Relaxed surfaces of Ti2MnNiSiGe (Pmn21)

Miller indices refer to the conventional cell with roughly a = 3.7 Å, b = 6.2 Å, c = 7.3 Å. A slab's termination, or an adsorbate's site, needn't be the most stable one. Unless it was free, the lattice is the bulk crystal's, which may come from another functional.

A (120) slab (10 Ge, 10 Mn, 10 Ni, 10 Si and 20 Ti atoms), relaxed in r2SCAN+rVV10:
60
Lattice="7.2862 0 0 0 9.6045 0 0 0 25.52" pbc="T T F"
Ge 6.354 7.016 7.228
Si 4.612 2.292 7.366
Ti 4.961 9.365 7.717
Ti 5.997 4.476 7.771
Mn 4.021 6.372 7.836
Mn 0.428 9.023 7.792
Ni 6.788 1.848 8.076
Ni 3.3 3.933 8.303
Si 1.013 3.592 8.421
Ti 2.438 1.382 8.528
Ti 1.247 6.127 8.546
Ge 2.671 8.322 8.466
Ge 6.424 0.167 9.785
Si 4.582 5.027 9.83
Ti 4.947 2.421 9.986
Ti 6.011 7.203 9.951
Ni 6.896 4.526 10.248
Mn 4.096 9.241 10.27
Mn 0.493 2.073 10.36
Ni 3.211 6.787 10.503
Ti 2.333 4.079 10.794
Ti 1.363 8.826 10.834
Si 0.921 6.308 11.038
Ge 2.724 1.457 11.076
Ge 6.387 2.99 12.11
Si 4.591 7.779 12.13
Ti 6.006 0.396 12.342
Ti 4.971 5.231 12.317
Ni 6.883 7.344 12.635
Mn 4.129 2.473 12.707
Mn 0.486 4.789 12.813
Ni 3.24 9.522 12.885
Ti 1.328 2.03 13.203
Ti 2.363 6.865 13.178
Ge 2.744 4.271 13.41
Si 0.948 9.086 13.39
Ge 6.367 5.804 14.444
Si 4.564 0.953 14.482
Ti 5.976 3.182 14.726
Ti 5.006 8.04 14.686
Ni 6.854 0.474 15.017
Mn 4.136 5.188 15.16
Mn 0.453 7.625 15.25
Ni 3.253 2.736 15.272
Ti 1.304 4.84 15.534
Ti 2.368 0.058 15.569
Si 0.939 2.234 15.689
Ge 2.781 7.094 15.735
Ti 4.89 1.134 16.974
Ti 6.081 5.879 16.992
Si 4.656 3.669 17.099
Ge 6.314 8.544 17.054
Ni 6.944 3.328 17.217
Ni 3.145 5.413 17.444
Mn 0.377 0.889 17.684
Ti 2.354 2.785 17.749
Mn 4.072 7.842 17.729
Ti 1.318 7.5 17.803
Si 0.969 4.969 18.154
Ge 2.711 0.245 18.292

A (011) slab (6 Ge, 6 Mn, 6 Ni, 6 Si and 12 Ti atoms, net moment 2.1 μB), relaxed in r2SCAN+rVV10 with the first 12 atoms held:
36
Lattice="3.658 0 0 0 9.5818 0 0 0 27.6367" pbc="T T F"
Ge 0 2.045 12.082
Ti 1.829 3.939 12.142
Ti 0 8.961 12.412
Ni 1.829 6.759 12.811
Si 0 5.371 13.262
Mn 1.829 1.389 13.462
Ni 0 3.201 14.254
Ge 1.829 8.724 14.293
Mn 0 7.259 14.725
Ti 1.829 5.143 15.175
Ti 0 0.614 15.48
Si 1.829 2.539 15.555
Ge 0 7.653 7.174
Ti 1.829 9.432 7.629
Ti 0 4.993 7.821
Ni 1.829 2.72 8.329
Si 0 1.392 8.462
Mn 1.829 6.93 8.615
Ni 0 8.736 9.506
Ge 1.829 4.74 9.611
Mn 0 3.254 10.02
Ti 1.829 1.104 10.466
Ti 0 6.189 10.765
Si 1.829 8.086 10.777
Ge 0 6.042 16.808
Ti 1.829 7.972 16.871
Ti 0 3.372 17.186
Ni 1.829 1.242 17.558
Si 0 9.444 17.967
Mn 1.829 5.398 18.233
Ni 0 7.276 18.907
Ge 1.829 3.125 19.186
Mn 0 1.622 19.648
Ti 1.829 9.185 19.767
Ti 0 4.834 20.014
Si 1.829 6.708 20.266

A (112) slab (10 Ge, 10 Mn, 10 Ni, 10 Si and 20 Ti atoms, net moment 1.6 μB), relaxed in r2SCAN+rVV10 with the first 19 atoms held:
60
Lattice="7.2183 0 0 -3.5108 9.6367 0 0 0 25.5461" pbc="T T F"
Ge 4.35 1.743 10.889
Si 3.568 8.997 10.948
Ni 2.159 7.131 11.043
Mn -0.302 7.342 12.119
Si 0.87 3.115 12.177
Ge -1.766 5.462 12.159
Ti 2.923 4.784 12.412
Ti 1.514 9.469 12.566
Ni 0.425 0.878 12.7
Mn 2.886 1.973 12.755
Ti 5.626 2.947 12.923
Ti 4.177 7.648 13.059
Si 1.714 6.933 13.332
Ge -1.015 9.316 13.273
Ni 0.305 5.067 13.427
Ge 3.598 3.399 14.543
Mn 5.063 5.278 14.503
Si 6.234 1.051 14.561
Ti 1.07 2.72 14.796
Ge 1.771 9.395 7.111
Mn -0.339 1.58 7.249
Si -2.64 7.263 7.422
Mn -0.519 6.097 7.812
Ti -0.654 8.881 7.817
Ti 1.56 4.017 7.994
Ni 4.099 5.118 8.095
Ge -1.083 3.758 8.152
Ti 2.144 7.021 8.232
Ti 4.167 2.012 8.329
Si 1.718 1.464 8.527
Ni -3.242 9.179 8.623
Mn 1.586 9.447 9.619
Ge 0.113 7.512 9.794
Si 2.725 5.187 9.898
Ti -2.434 6.872 10.068
Ti -0.345 1.916 10.156
Ni 2.273 2.939 10.319
Mn 4.826 4.034 10.259
Ti 0.222 4.949 10.462
Ti 2.308 0.079 10.658
Ti -0.314 7.413 14.966
Ni 2.29 8.458 15.052
Mn -2.416 9.597 15.211
Ti 3.759 0.862 15.355
Ti 2.349 5.608 15.456
Si -0.14 4.851 15.634
Ge 4.333 7.284 15.669
Ni 5.67 2.993 15.757
Mn 3.271 3.32 16.992
Si 1.055 8.532 17.011
Ti 6.48 0.725 17.081
Ge 1.719 1.423 17.196
Ti 5.097 5.356 17.274
Ni 0.442 6.358 17.285
Ti -1.43 8.518 17.502
Ti 0.513 3.677 17.704
Ni 4.015 1.006 17.755
Mn 3.145 7.589 17.831
Si 5.382 2.849 18.1
Ge 2.461 5.285 18.199

A (103) slab (12 Ge, 12 Mn, 12 Ni, 12 Si and 24 Ti atoms), relaxed in r2SCAN+rVV10 with the first 24 atoms held:
72
Lattice="6.2228 0 0 0 13.1726 0 0 0 25.6948" pbc="T T F"
Ti 1.378 3.232 11.397
Ti 4.845 9.818 11.397
Ge 0.102 5.531 11.553
Ge 6.121 12.117 11.553
Mn 5.497 1.24 11.703
Mn 0.725 7.826 11.703
Ni 2.505 5.825 11.995
Ni 3.718 12.411 11.995
Si 3.159 1.508 12.107
Si 3.063 8.094 12.107
Ti 4.466 3.815 12.275
Ti 1.757 10.401 12.275
Ti 1.378 0.184 13.42
Ti 4.845 6.771 13.42
Ge 0.102 2.483 13.576
Ge 6.121 9.07 13.576
Mn 0.725 4.778 13.726
Mn 5.497 11.365 13.726
Ni 2.505 2.777 14.019
Ni 3.718 9.363 14.019
Si 3.063 5.047 14.13
Si 3.159 11.633 14.13
Ti 4.466 0.767 14.298
Ti 1.757 7.353 14.298
Ge 6.217 5.026 7.273
Ge 0.006 11.612 7.273
Mn 0.663 0.789 7.43
Mn 5.56 7.376 7.43
Ti 4.652 3.009 7.649
Ti 1.571 9.595 7.649
Si 3.029 1.11 8.052
Ni 3.897 5.491 8.134
Si 3.194 7.696 8.052
Ni 2.326 12.078 8.134
Ti 1.738 3.381 8.323
Ti 4.485 9.967 8.323
Ti 1.421 6.244 9.294
Ti 4.802 12.83 9.294
Ge 6.13 1.955 9.5
Ge 0.093 8.542 9.5
Mn 5.57 4.302 9.637
Mn 0.653 10.888 9.637
Ni 3.718 2.299 10.033
Ni 2.505 8.885 10.033
Si 3.197 4.548 10.1
Si 3.026 11.134 10.1
Ti 1.764 0.293 10.29
Ti 4.459 6.879 10.29
Ti 4.873 3.718 15.472
Ti 1.35 10.304 15.472
Ge 6.111 6.036 15.65
Ge 0.111 12.622 15.65
Mn 0.667 1.797 15.824
Mn 5.556 8.384 15.824
Si 3.034 1.988 16.037
Ni 3.719 6.3 16
Si 3.189 8.574 16.037
Ni 2.504 12.886 16
Ti 1.742 4.328 16.388
Ti 4.481 10.914 16.388
Ti 4.825 0.832 17.362
Ti 1.398 7.418 17.362
Ni 3.746 3.441 17.712
Ni 2.477 10.027 17.712
Ge 6.106 3.008 17.912
Ge 0.117 9.594 17.912
Mn 5.543 5.407 18.011
Mn 0.68 11.994 18.011
Ti 1.82 1.333 18.14
Ti 4.403 7.919 18.14
Si 3.088 5.616 18.209
Si 3.135 12.202 18.209
